Relaxed structures: P21/c As2Se3(010) on F-43m InAs(110)

1 cell of As2Se3(010) on 2 of InAs(110), with [100] along [1-10]; the film is strained by +0.7% and −0.3% in the plane and +0.0% along its normal. The learned potential PET-MAD placed the film on the substrate, for up to three pairs of terminations. DFT then relaxed up to 6 Å on each side of the interface, with the rest of the substrate held and the rest of the film rigid, and the same atoms of each slab alone.

The interface (42 As, 22 In and 30 Se atoms), relaxed in r2SCAN+rVV10:
94
Lattice="4.3047 0 0 0 12.1754 0 0 0 60.48" pbc="T T F"
As 2.158 1.722 6.769
As 2.158 7.81 6.769
In 0.003 0.433 7.501
In 0.003 6.521 7.501
In 2.162 3.034 9.08
In 2.162 9.122 9.08
As 0.009 4.554 9.203
As 0.009 10.642 9.203
As 2.156 1.553 11.296
As 2.156 7.641 11.296
In 0.003 0.021 11.355
In 0.003 6.109 11.355
In 2.152 3.044 13.472
As 0 4.566 13.472
In 2.152 9.132 13.472
As 0 10.653 13.472
In 0 0 15.624
As 2.152 1.522 15.624
In 0 6.088 15.624
As 2.152 7.61 15.624
In 2.152 3.044 17.777
As 0 4.566 17.777
In 2.152 9.132 17.777
As 0 10.653 17.777
In 0 0 19.929
As 2.152 1.522 19.929
In 0 6.088 19.929
As 2.152 7.61 19.929
In 2.152 3.044 22.081
As 0 4.566 22.081
In 2.152 9.132 22.081
As 0 10.653 22.081
In 0.018 0.036 24.202
In 4.279 6.067 24.239
As 2.127 7.598 24.217
As 2.17 1.557 24.261
As 0.001 10.643 26.313
As 4.286 4.557 26.429
In 2.167 9.097 26.392
In 2.119 3.03 26.472
In 4.112 0.209 28.244
In 0.151 6.474 28.233
As 2.297 7.875 28.688
As 1.971 1.635 28.764
Se 0.121 10.275 30.472
Se 0.073 4.742 30.69
As 1.711 11.913 31.412
As 1.786 3.107 31.456
Se 2.408 7.467 31.88
Se 0.31 1.441 32.486
As 3.825 9.261 32.672
As 3.877 5.8 32.874
Se 2.269 10.881 33.506
Se 2.322 4.149 33.676
Se 2.179 7.844 35.562
Se 2.179 1.161 35.835
As 0.644 6.149 36.429
As 0.604 2.808 36.638
Se 4.174 10.625 36.652
Se 2.024 4.532 37.651
As 2.758 8.894 37.663
As 2.796 0.07 37.876
Se 0.027 7.246 38.467
Se 0.03 1.761 38.743
Se 0.229 10.332 40.557
Se 0.231 4.831 40.831
As 1.761 12.023 41.43
As 1.808 3.189 41.644
Se 2.541 7.554 41.643
Se 0.389 1.464 42.66
As 3.961 9.28 42.658
As 3.91 5.931 42.866
Se 2.382 10.923 43.467
Se 2.382 4.241 43.746
Se 2.179 7.844 45.548
Se 2.179 1.161 45.82
As 0.644 6.149 46.415
As 0.604 2.808 46.623
Se 4.174 10.625 46.637
Se 2.024 4.532 47.637
As 2.758 8.894 47.649
As 2.796 0.07 47.862
Se 0.027 7.246 48.453
Se 0.03 1.761 48.729
Se 0.346 10.362 50.627
Se 0.351 4.897 50.794
As 1.879 12.065 51.5
As 1.914 3.229 51.621
Se 2.629 7.611 51.72
Se 0.489 1.524 52.657
As 4.059 9.324 52.713
As 4.033 5.94 52.853
Se 2.506 11.002 53.547
Se 2.483 4.267 53.701

The strained slab of P21/c As2Se3(010) alone (20 As and 30 Se atoms), relaxed in r2SCAN+rVV10:
50
Lattice="4.3047 0 0 0 12.1754 0 0 0 38.4" pbc="T T F"
Se 0.3 10.269 7.652
Se 0.324 4.877 7.815
As 1.821 11.966 8.481
As 1.846 3.171 8.642
Se 2.607 7.549 8.684
Se 0.444 1.459 9.664
As 4.01 9.25 9.741
As 3.977 5.918 9.863
Se 2.459 10.933 10.538
Se 2.463 4.194 10.726
Se 2.131 7.794 12.617
Se 2.13 1.111 12.889
As 0.595 6.1 13.484
As 0.555 2.758 13.693
Se 4.125 10.575 13.706
Se 1.975 4.482 14.706
As 2.709 8.845 14.718
As 2.747 0.02 14.931
Se 4.283 7.197 15.522
Se 4.285 1.712 15.798
Se 0.18 10.282 17.611
Se 0.182 4.782 17.886
As 1.712 11.973 18.484
As 1.758 3.139 18.698
Se 2.492 7.504 18.698
Se 0.34 1.415 19.714
As 3.912 9.231 19.712
As 3.861 5.882 19.921
Se 2.333 10.873 20.521
Se 2.333 4.191 20.8
Se 2.131 7.794 22.602
Se 2.13 1.111 22.875
As 0.595 6.1 23.469
As 0.555 2.758 23.678
Se 4.125 10.575 23.692
Se 1.975 4.482 24.692
As 2.709 8.845 24.703
As 2.747 0.02 24.916
Se 4.283 7.197 25.507
Se 4.285 1.712 25.783
Se 0.297 10.313 27.682
Se 0.302 4.848 27.849
As 1.83 12.015 28.555
As 1.865 3.18 28.676
Se 2.58 7.562 28.775
Se 0.44 1.475 29.711
As 4.01 9.274 29.767
As 3.984 5.89 29.908
Se 2.457 10.952 30.601
Se 2.434 4.218 30.756
